Relaxed structures from a DFT study of gaseous (SiH2O)3; name: cyclotrisiloxane

They can include metastable forms and fragments. An ion may have rearranged or come apart. Learned potentials proposed many of the starting structures.

The cation of the molecule with SMILES O1[SiH2]O[SiH2]O[SiH2]1 (6 H, 3 O and 3 Si atoms, charge +1, doublet), relaxed in ωB97X-D3(BJ):
12
pbc="F F F"
O 0.612 -1.419 0.008
Si 1.477 -0.175 0.444
O 0.805 1.251 0.418
Si -0.804 1.624 -0.044
O -1.442 0.169 -0.425
Si -1.026 -1.408 -0.501
H 2.942 -0.194 -0.12
H 2.375 -0.433 1.701
H -1.447 2.202 1.139
H -0.7 2.494 -1.22
H -1.764 -2.209 0.48
H -1.028 -1.903 -1.881

The neutral form of the molecule with SMILES O1[SiH]O[SiH2]O[SiH2]1 (5 H, 3 O and 3 Si atoms, doublet), relaxed in ωB97X-D3(BJ):
11
pbc="F F F"
O -1.504 0.694 0
Si -0.407 1.925 -0.063
O 1.091 1.239 -0.135
Si 1.603 -0.309 0.093
O 0.279 -1.262 0.274
Si -1.326 -0.923 0.249
H -0.636 2.702 -1.32
H 2.363 -0.741 -1.097
H 2.427 -0.383 1.315
H -1.968 -1.652 -0.864
H -1.922 -1.292 1.549

The cation of the molecule with SMILES O1[SiH]O[SiH2]O[SiH2]1 (5 H, 3 O and 3 Si atoms, charge +1, singlet), relaxed in ωB97X-D3(BJ):
11
pbc="F F F"
O 1.529 0.308 0.577
Si 1.085 -1.179 0.796
O -0.34 -1.601 0.297
Si -1.516 -0.609 -0.485
O -0.782 0.848 -0.56
Si 0.625 1.576 -0.166
H 1.969 -2.14 1.444
H -2.681 -0.586 0.402
H -1.712 -1.188 -1.816
H 1.385 1.971 -1.354
H 0.438 2.599 0.866

The anion of the molecule with SMILES O1[SiH]O[SiH2]O[SiH2]1 (5 H, 3 O and 3 Si atoms, charge -1, singlet), relaxed in ωB97X-D3(BJ):
11
pbc="F F F"
O -1.503 0.863 0.543
Si -0.42 2.059 -0.189
O 1.108 1.383 0.398
Si 1.535 -0.145 0.108
O 0.245 -1.17 0.217
Si -1.342 -0.718 0.269
H -0.347 1.298 -1.578
H 2.142 -0.327 -1.242
H 2.54 -0.598 1.116
H -1.974 -1.147 -1.013
H -1.982 -1.498 1.37
